Relaxed structures: Ti3SiC2 on CdZnTe2(001)

The contact is strained to fit the semiconductor's face, in one or more orientations, and the learned potential PET-MAD chose the terminations. DFT then relaxed each cell, with the semiconductor's middle held.

A periodic cell with two interfaces (C72Cd20Si24Te47Ti108Zn20), relaxed in r2SCAN:
291
Lattice="4.4678 4.4678 0 -13.4033 8.9355 0 1.6362 0.2762 52.1412" pbc="T T T"
Te -6.702 4.468 0
Te -2.234 4.468 0
Te 2.234 4.468 0
Te -11.169 8.935 0
Te -6.702 8.935 0
Cd -2.234 2.234 1.724
Cd 2.234 2.234 1.724
Cd -6.702 6.702 1.724
Cd -2.234 6.702 1.724
Cd -6.702 11.169 1.724
Te 0 2.234 3.447
Te -8.935 6.702 3.447
Te -4.468 6.702 3.447
Te 0 6.702 3.447
Te -8.935 11.169 3.447
Zn -4.468 4.468 4.912
Zn 0 4.468 4.912
Zn 4.468 4.468 4.912
Zn -8.935 8.936 4.912
Zn -4.468 8.935 4.912
Te -2.234 4.468 6.376
Te 2.234 4.468 6.376
Te -11.169 8.935 6.376
Te -6.702 8.935 6.376
Te -2.234 8.935 6.376
Cd -2.429 2.245 8.117
Cd -6.718 6.698 8.073
Cd -10.966 11.155 8.067
Cd -6.642 11.157 8.099
Cd -2.253 6.722 8.175
Te 0.05 2.154 9.57
Te -4.526 6.644 9.821
Te -8.925 7.035 9.757
Te -8.879 11.015 9.981
Te -0.011 6.744 10.092
Zn -4.69 9.09 10.426
Zn 0.136 4.315 11.046
Zn 4.465 4.466 11.012
Te 2.274 4.012 12.729
Zn -9.015 10.546 12.744
Zn -4.592 3.693 12.811
Te -11.293 8.603 12.77
Te -1.515 3 12.878
Te -6.992 5.97 12.886
Te -2.513 6.325 12.883
Te -6.047 9.45 12.865
Ti -7.332 10.975 14.934
Ti 0.832 0.551 15.037
Ti 3.071 2.78 15.031
Ti 0.119 3.556 15.015
Ti -2.881 4.294 14.991
Ti 2.322 5.778 15.024
Ti -0.673 6.52 15.049
Ti -6.612 7.943 15.041
Ti -9.594 8.764 15.009
Ti -4.369 10.219 15.024
Ti -5.856 5.005 15.088
Ti -3.64 7.236 15.091
C -7.851 9.24 16.029
C -5.622 11.483 16.03
C -8.596 12.234 16.025
C -0.416 1.818 16.055
C 1.848 4.029 16.094
C -1.146 4.779 16.065
C -4.128 5.532 16.096
C -7.107 6.232 16.144
C 1.088 7.022 16.059
C -1.909 7.733 16.1
C -4.897 8.507 16.088
C -10.836 9.976 16.053
Ti 1.334 2.302 17.372
Ti -1.645 3.049 17.362
Ti -4.611 3.782 17.398
Ti 3.564 4.532 17.377
Ti 0.592 5.277 17.372
Ti -2.391 6.003 17.404
Ti -5.381 6.752 17.412
Ti -8.359 7.502 17.366
Ti -11.328 8.241 17.36
Ti -3.146 8.999 17.407
Ti -6.128 9.746 17.355
Ti -9.081 10.487 17.358
C 0.837 0.558 18.63
C 3.073 2.789 18.632
C 0.093 3.537 18.634
C 2.329 5.77 18.637
C -6.619 8.006 18.646
C -9.595 8.75 18.625
C -4.389 10.238 18.649
C -7.362 10.986 18.619
C -2.885 4.28 18.652
C -5.871 5.021 18.667
C -0.65 6.511 18.655
C -3.638 7.257 18.666
Ti -0.405 1.804 19.724
Ti 1.827 4.036 19.728
Ti -1.15 4.772 19.732
Ti 1.087 7.011 19.733
Ti -4.887 8.508 19.747
Ti -7.864 9.254 19.713
Ti -10.834 9.992 19.728
Ti -5.634 11.483 19.714
Ti -8.604 12.226 19.726
Ti -4.135 5.52 19.754
Ti -7.123 6.274 19.751
Ti -1.899 7.755 19.753
Si 1.302 2.324 21.759
Si -1.645 3.056 21.765
Si -4.636 3.795 21.764
Si 3.552 4.555 21.759
Si 0.581 5.278 21.76
Si -2.406 6.025 21.766
Si -5.381 6.777 21.767
Si -8.395 7.556 21.758
Si -11.335 8.251 21.752
Si -3.155 9.011 21.768
Si -6.16 9.79 21.762
Si -9.091 10.491 21.753
Ti -0.405 1.797 23.768
Ti 1.83 4.03 23.767
Ti -1.147 4.774 23.771
Ti -4.129 5.518 23.768
Ti -7.111 6.267 23.762
Ti 1.084 7.008 23.768
Ti -1.896 7.752 23.767
Ti -4.877 8.501 23.762
Ti -7.856 9.246 23.771
Ti -10.831 9.986 23.759
Ti -5.621 11.479 23.772
Ti -8.596 12.221 23.764
C 0.838 0.556 24.869
C 3.071 2.789 24.868
C 0.094 3.534 24.875
C -2.886 4.279 24.872
C -5.867 5.025 24.87
C 2.326 5.768 24.873
C -0.651 6.513 24.873
C -3.633 7.258 24.871
C -6.612 8.004 24.869
C -9.59 8.75 24.875
C -4.378 10.238 24.869
C -7.357 10.983 24.876
Ti 1.334 2.293 26.147
Ti -1.644 3.036 26.148
Ti -4.626 3.784 26.148
Ti 3.569 4.528 26.149
Ti 0.591 5.271 26.148
Ti -2.391 6.018 26.148
Ti -5.369 6.762 26.146
Ti -8.349 7.508 26.147
Ti -11.327 8.253 26.148
Ti -3.136 8.996 26.146
Ti -6.115 9.741 26.146
Ti -9.095 10.486 26.146
C -0.404 1.797 27.426
C 1.831 4.031 27.426
C -1.147 4.773 27.418
C -4.129 5.522 27.429
C -7.107 6.266 27.42
C 1.088 7.008 27.42
C -1.896 7.756 27.428
C -4.873 8.5 27.422
C -7.854 9.246 27.422
C -10.829 9.989 27.425
C -5.619 11.48 27.423
C -8.595 12.223 27.422
Ti 0.84 0.556 28.53
Ti 3.074 2.791 28.527
Ti 0.094 3.534 28.53
Ti -2.883 4.278 28.524
Ti -5.865 5.027 28.533
Ti 2.328 5.769 28.535
Ti -0.649 6.511 28.52
Ti -3.632 7.26 28.536
Ti -6.611 8.006 28.521
Ti -9.588 8.748 28.533
Ti -4.377 10.241 28.522
Ti -7.355 10.982 28.528
Si 1.367 2.267 30.539
Si -1.634 3.036 30.533
Si 3.606 4.488 30.54
Si 0.586 5.258 30.532
Si -2.331 5.974 30.526
Si -5.392 6.775 30.53
Si -8.319 7.481 30.536
Si -0.123 8.196 30.523
Si -3.137 9.008 30.53
Si -6.097 9.721 30.535
Si -9.076 10.473 30.539
Si -6.85 12.697 30.537
Ti -2.88 4.27 32.55
Ti -5.864 5.021 32.53
Ti -3.632 7.255 32.53
Ti 0.847 0.548 32.573
Ti 3.079 2.778 32.574
Ti 0.101 3.526 32.567
Ti 2.332 5.755 32.559
Ti -0.647 6.504 32.56
Ti -6.611 8.004 32.571
Ti -9.584 8.741 32.569
Ti -4.378 10.239 32.567
Ti -7.349 10.978 32.576
C -1.144 4.769 33.648
C -4.13 5.519 33.619
C -7.107 6.265 33.645
C 1.089 7.001 33.644
C -1.896 7.754 33.626
C -4.869 8.498 33.643
C -0.405 1.794 33.656
C 1.833 4.029 33.661
C -7.848 9.245 33.667
C -10.828 9.987 33.668
C -5.615 11.476 33.665
C -8.591 12.218 33.671
Ti 1.336 2.305 34.928
Ti -1.65 3.036 34.913
Ti 3.556 4.528 34.919
Ti 0.594 5.267 34.927
Ti -2.399 6.009 34.9
Ti -5.361 6.758 34.898
Ti -8.348 7.512 34.926
Ti -0.154 8.249 34.899
Ti -3.134 8.992 34.884
Ti -6.104 9.74 34.934
Ti -9.09 10.472 34.922
Ti -6.847 12.714 34.929
C 0.823 0.55 36.235
C 3.076 2.786 36.25
C 0.094 3.534 36.25
C -2.911 4.289 36.157
C -5.878 5.012 36.165
C -0.665 6.523 36.201
C -3.61 7.239 36.199
C -6.588 8.003 36.239
C -9.591 8.752 36.216
C -4.367 10.23 36.242
C 2.33 5.767 36.251
C -7.326 10.966 36.274
Ti -1.17 4.786 37.228
Ti -7.088 6.252 37.222
Ti 1.068 7.028 37.249
Ti -1.922 7.772 37.241
Ti -8.617 12.222 37.237
Ti -0.401 1.793 37.273
Ti 1.828 4.055 37.337
Ti -4.151 5.504 37.277
Ti -4.843 8.48 37.254
Ti -7.84 9.24 37.294
Ti -10.841 9.987 37.254
Ti -5.595 11.482 37.312
Te -2.771 4.184 39.384
Te 0.37 5.43 39.402
Te 3.868 4.469 39.506
Te -9.64 9.072 39.527
Te -1.813 9.504 39.489
Te -6.003 9.582 39.459
Cd 1.251 2.398 39.712
Cd -3.844 7.149 39.748
Cd -4.907 11.361 41.447
Cd -9.409 11.276 41.534
Cd -0.502 6.915 41.892
Te 1.475 2.529 42.693
Te -3.088 6.975 42.676
Te -7.001 6.971 42.777
Te 2.011 6.994 42.849
Te -7.182 11.422 43.071
Zn -2.849 9.255 44.24
Zn -2.854 4.696 44.286
Zn 1.636 4.824 44.283
Zn -11.78 9.315 44.314
Zn -7.304 9.034 44.357
Te -5.065 4.744 45.765
Te -0.598 4.744 45.765
Te 3.87 4.744 45.765
Te -9.533 9.212 45.765
Te -5.065 9.212 45.765
Cd -0.598 2.51 47.489
Cd -5.065 6.978 47.489
Cd -0.598 6.978 47.489
Cd -9.533 11.446 47.489
Cd -5.065 11.446 47.489
Te 1.636 2.51 49.212
Te -7.299 6.978 49.212
Te -2.832 6.978 49.212
Te 1.636 6.978 49.212
Te -7.299 11.446 49.212
Zn -2.832 4.744 50.677
Zn 1.636 4.744 50.677
Zn -11.767 9.212 50.677
Zn -7.299 9.212 50.677
Zn -2.832 9.212 50.677

A periodic cell with two interfaces (C90Cd25Si30Te56Ti135Zn24), relaxed in r2SCAN:
360
Lattice="-8.9355 0 0 -4.4678 -13.4033 0 0.6757 5.2754 52.3935" pbc="T T T"
Te -11.169 -8.935 0
Te -6.702 -8.935 0
Te -6.702 -4.468 0
Te -2.234 -4.468 0
Te -6.702 0 0
Te -2.234 0 0
Cd -11.169 -11.169 1.724
Cd -6.702 -11.169 1.724
Cd -11.169 -6.702 1.724
Cd -6.702 -6.702 1.724
Cd -6.702 -2.234 1.724
Cd -2.234 -2.234 1.724
Te -8.935 -11.169 3.447
Te -4.468 -11.169 3.447
Te -8.935 -6.702 3.447
Te -4.468 -6.702 3.447
Te -8.935 -2.234 3.447
Te -4.468 -2.234 3.447
Zn -8.935 -8.936 4.912
Zn -4.468 -8.936 4.912
Zn -8.935 -4.468 4.912
Zn -4.468 -4.468 4.912
Zn -8.936 0 4.912
Zn -4.468 0 4.912
Te -11.169 -8.935 6.376
Te -6.702 -8.935 6.376
Te -6.702 -4.468 6.376
Te -2.234 -4.468 6.376
Te -6.702 0 6.376
Te -2.234 0 6.376
Cd -11.036 -11.167 8.062
Cd -6.584 -11.188 8.068
Cd -11.268 -6.72 8.143
Cd -6.846 -6.725 8.09
Cd -6.647 -2.21 8.151
Cd -2.196 -2.211 8.186
Te -4.332 -11.471 9.696
Te -8.811 -10.882 9.701
Te -4.625 -6.598 9.746
Te -8.995 -6.741 10.04
Te -4.45 -2.262 10.031
Te -8.86 -1.888 9.961
Zn -4.575 -9.053 10.295
Zn -8.809 -4.307 10.745
Zn -4.479 0.22 10.733
Zn -4.505 -2.558 12.829
Zn -8.947 -1.273 12.836
Te -6.46 0.358 12.821
Te -2.65 0.409 12.832
Te -5.168 -9.686 12.946
Te -10.008 -9.629 12.909
Zn -8.678 -7.09 12.859
Te -3.174 -6.676 12.926
Te -6.91 -4.399 12.872
Te -1.688 -3.741 12.854
Ti -7.523 -11.182 15.032
Ti -11.996 -8.527 14.99
Ti -10.507 -5.827 15.039
Ti -8.989 -3.162 15.022
Ti -4.539 -0.48 15.029
Ti -10.486 -11.223 15.074
Ti -4.549 -11.199 15.089
Ti -8.995 -8.51 15.14
Ti -6.08 -8.487 15.138
Ti -7.526 -5.871 15.129
Ti -4.575 -5.831 15.084
Ti -5.987 -3.167 15.12
Ti -3.092 -3.14 15.12
Ti -7.522 -0.498 15.116
Ti -1.556 -0.489 15.112
C -11.991 -10.318 16.113
C -10.516 -7.624 16.129
C -4.549 -7.617 16.13
C -9.007 -4.927 16.128
C -3.062 -4.942 16.13
C -7.503 -2.274 16.145
C -1.561 -2.272 16.141
C -9.011 0.411 16.147
C -9.01 -10.315 16.169
C -6.034 -10.301 16.156
C -7.534 -7.608 16.231
C -6.047 -4.925 16.193
C -4.539 -2.229 16.205
C -6.02 0.402 16.182
C -3.059 0.435 16.156
Ti -3.057 -6.731 17.448
Ti -10.512 -9.409 17.452
Ti -7.527 -9.412 17.479
Ti -4.539 -9.407 17.46
Ti -9.03 -6.721 17.476
Ti -6.032 -6.72 17.486
Ti -10.498 -4.046 17.459
Ti -7.528 -4.045 17.47
Ti -4.544 -4.046 17.487
Ti -9.008 -1.375 17.47
Ti -6.026 -1.363 17.469
Ti -3.054 -1.358 17.469
Ti -7.518 1.31 17.464
Ti -4.538 1.315 17.455
Ti -1.569 1.316 17.462
C -10.501 -11.193 18.741
C -7.522 -11.196 18.748
C -4.541 -11.194 18.741
C -11.993 -8.515 18.729
C -9.02 -8.514 18.745
C -6.032 -8.517 18.748
C -10.507 -5.829 18.739
C -4.542 -5.829 18.747
C -9.014 -3.155 18.74
C -3.051 -3.15 18.747
C -7.524 -0.472 18.745
C -4.541 -0.466 18.75
C -1.561 -0.469 18.743
C -7.529 -5.828 18.755
C -6.033 -3.153 18.758
Ti -10.509 -7.614 19.846
Ti -11.992 -10.292 19.855
Ti -9.016 -10.296 19.856
Ti -6.032 -10.296 19.862
Ti -7.527 -7.617 19.853
Ti -4.542 -7.616 19.852
Ti -9.02 -4.933 19.863
Ti -6.035 -4.938 19.871
Ti -3.056 -4.934 19.862
Ti -7.525 -2.252 19.858
Ti -4.542 -2.252 19.861
Ti -1.565 -2.249 19.855
Ti -9.011 0.428 19.854
Ti -6.033 0.427 19.856
Ti -3.053 0.426 19.861
Si -10.499 -9.356 21.907
Si -7.522 -9.361 21.908
Si -4.535 -9.359 21.908
Si -9.011 -6.715 21.908
Si -6.035 -6.72 21.91
Si -3.051 -6.717 21.91
Si -10.51 -3.995 21.91
Si -7.521 -4.003 21.911
Si -4.534 -3.997 21.912
Si -9.012 -1.332 21.91
Si -6.033 -1.334 21.911
Si -3.045 -1.342 21.913
Si -7.523 1.338 21.909
Si -4.546 1.339 21.907
Si -1.555 1.335 21.908
Ti -11.989 -10.299 23.947
Ti -9.01 -10.3 23.948
Ti -6.032 -10.3 23.946
Ti -9.012 -4.938 23.947
Ti -6.032 -4.939 23.947
Ti -10.501 -7.619 23.958
Ti -7.522 -7.618 23.958
Ti -4.543 -7.62 23.957
Ti -3.054 -4.939 23.95
Ti -7.522 -2.258 23.954
Ti -4.543 -2.256 23.955
Ti -1.563 -2.256 23.957
Ti -9.011 0.422 23.954
Ti -6.032 0.421 23.953
Ti -3.054 0.422 23.951
C -11.988 -8.516 25.07
C -9.01 -8.516 25.07
C -6.032 -8.516 25.07
C -10.499 -5.831 25.068
C -7.521 -5.831 25.067
C -4.543 -5.832 25.067
C -9.009 -3.154 25.069
C -6.031 -3.154 25.068
C -3.053 -3.154 25.07
C -7.52 -0.472 25.07
C -4.542 -0.472 25.07
C -1.564 -0.471 25.07
C -6.031 2.209 25.064
C -3.052 2.209 25.065
C -0.074 2.209 25.065
Ti -10.499 -9.411 26.354
Ti -7.521 -9.411 26.355
Ti -4.542 -9.411 26.355
Ti -9.009 -6.726 26.354
Ti -6.031 -6.727 26.355
Ti -3.053 -6.727 26.355
Ti -10.499 -4.047 26.356
Ti -7.521 -4.047 26.356
Ti -4.543 -4.047 26.357
Ti -9.01 -1.367 26.356
Ti -6.031 -1.367 26.355
Ti -3.053 -1.367 26.356
Ti -7.52 1.316 26.353
Ti -4.542 1.316 26.353
Ti -1.564 1.316 26.353
C -11.988 -10.305 27.643
C -9.01 -10.305 27.643
C -6.031 -10.304 27.643
C -10.499 -7.623 27.638
C -7.521 -7.623 27.639
C -4.543 -7.623 27.64
C -9.01 -4.939 27.645
C -6.032 -4.94 27.645
C -3.053 -4.94 27.645
C -7.521 -2.261 27.643
C -4.542 -2.261 27.643
C -1.564 -2.261 27.643
C -9.01 0.423 27.639
C -6.031 0.423 27.639
C -3.053 0.423 27.639
Ti -11.987 -8.519 28.753
Ti -9.009 -8.518 28.753
Ti -6.031 -8.519 28.756
Ti -10.498 -5.839 28.755
Ti -7.52 -5.839 28.758
Ti -4.541 -5.839 28.758
Ti -9.009 -3.152 28.763
Ti -6.031 -3.151 28.763
Ti -3.051 -3.152 28.763
Ti -7.519 -0.472 28.751
Ti -4.542 -0.472 28.752
Ti -1.563 -0.473 28.752
Ti -6.031 2.206 28.763
Ti -3.052 2.206 28.761
Ti -0.074 2.206 28.76
Si -10.5 -9.429 30.802
Si -7.526 -9.438 30.803
Si -4.539 -9.441 30.803
Si -9.018 -6.776 30.794
Si -6.032 -6.775 30.795
Si -3.045 -6.778 30.793
Si -10.5 -4.092 30.796
Si -7.52 -4.09 30.795
Si -4.545 -4.09 30.795
Si -9.012 -1.365 30.802
Si -6.032 -1.36 30.8
Si -3.053 -1.364 30.802
Si -7.526 1.268 30.805
Si -4.538 1.27 30.804
Si -1.566 1.265 30.806
Ti -10.496 -5.85 32.842
Ti -7.52 -5.848 32.837
Ti -4.537 -5.848 32.837
Ti -9.01 -3.154 32.837
Ti -6.029 -3.152 32.83
Ti -3.048 -3.153 32.837
Ti -11.984 -8.53 32.855
Ti -9.009 -8.53 32.855
Ti -6.028 -8.529 32.853
Ti -7.519 -0.468 32.863
Ti -4.537 -0.467 32.864
Ti -1.56 -0.47 32.869
Ti -6.028 2.202 32.861
Ti -3.049 2.2 32.867
Ti -0.071 2.2 32.867
C -9.009 -4.942 33.944
C -6.03 -4.942 33.935
C -3.051 -4.942 33.943
C -10.498 -7.626 33.965
C -7.52 -7.63 33.955
C -4.539 -7.63 33.955
C -7.524 -2.26 33.952
C -4.537 -2.26 33.952
C -1.562 -2.26 33.965
C -9.01 0.425 33.985
C -6.03 0.429 33.977
C -3.049 0.425 33.985
C -7.519 3.098 33.981
C -4.54 3.098 33.981
C -1.562 3.095 33.982
Ti -9.002 -6.727 35.224
Ti -6.03 -6.728 35.231
Ti -3.057 -6.727 35.224
Ti -7.521 -4.056 35.211
Ti -4.539 -4.056 35.211
Ti -10.498 -4.049 35.227
Ti -9.015 -1.368 35.246
Ti -6.03 -1.362 35.221
Ti -3.045 -1.369 35.246
Ti -10.497 -9.404 35.255
Ti -7.522 -9.412 35.252
Ti -4.537 -9.411 35.252
Ti -7.522 1.322 35.265
Ti -4.538 1.323 35.265
Ti -1.562 1.316 35.275
C -6.03 -8.491 36.533
C -10.498 -5.807 36.526
C -7.499 -5.836 36.514
C -4.561 -5.836 36.515
C -6.03 -3.169 36.491
C -7.521 -0.487 36.547
C -4.54 -0.487 36.547
C -11.985 -8.502 36.561
C -9.009 -8.502 36.561
C -9.003 -3.171 36.565
C -3.058 -3.17 36.564
C -1.562 -0.496 36.585
C -6.03 2.216 36.615
C -3.053 2.21 36.604
C -0.071 2.21 36.605
Ti -10.498 -7.587 37.579
Ti -7.522 -7.593 37.616
Ti -4.539 -7.592 37.613
Ti -8.993 -4.955 37.585
Ti -3.07 -4.953 37.585
Ti -6.032 -4.921 37.607
Ti -7.495 -2.261 37.572
Ti -4.567 -2.261 37.571
Ti -8.997 0.395 37.645
Ti -6.031 0.409 37.617
Ti -3.066 0.395 37.645
Ti -1.563 3.141 37.639
Ti -1.564 -2.303 37.654
Ti -7.516 3.131 37.672
Ti -4.545 3.129 37.671
Te -10.489 -8.799 39.916
Te -6.026 -8.464 39.868
Te -10.499 -4.283 39.861
Te -6.029 -3.081 39.86
Te -7.503 1.289 39.885
Te -4.561 1.286 39.886
Te -1.565 1.326 39.875
Cd -7.741 -5.92 40.025
Cd -4.316 -5.922 40.026
Cd -8.862 -1.592 40.059
Cd -3.2 -1.594 40.057
Cd -10.492 -6.634 41.948
Cd -1.558 3.271 42.285
Cd -6.027 -1.534 42.404
Te -8.013 -5.962 42.999
Te -4.036 -5.963 42.999
Te -8.631 -1.396 43.037
Te -3.424 -1.397 43.036
Te -7.938 3.08 43.113
Te -4.113 3.08 43.113
Zn -8.299 -3.721 44.496
Zn -3.753 -3.721 44.496
Zn -8.244 -8.191 44.586
Zn -3.807 -8.191 44.587
Zn -8.281 0.94 44.575
Zn -3.771 0.94 44.574
Te -10.494 -8.128 46.017
Te -6.026 -8.128 46.017
Te -10.494 -3.66 46.017
Te -6.026 -3.66 46.017
Te -6.026 0.808 46.017
Te -1.558 0.808 46.017
Cd -10.494 -5.894 47.741
Cd -6.026 -5.894 47.741
Cd -6.026 -1.426 47.741
Cd -1.558 -1.426 47.741
Cd -6.026 3.041 47.741
Cd -1.558 3.041 47.741
Te -8.26 -5.894 49.464
Te -3.792 -5.894 49.464
Te -8.26 -1.426 49.464
Te -3.792 -1.426 49.464
Te -8.26 3.042 49.464
Te -3.792 3.042 49.464
Zn -8.26 -8.128 50.929
Zn -3.792 -8.128 50.929
Zn -8.26 -3.66 50.929
Zn -3.792 -3.66 50.929
Zn -8.26 0.808 50.929
Zn -3.792 0.808 50.929
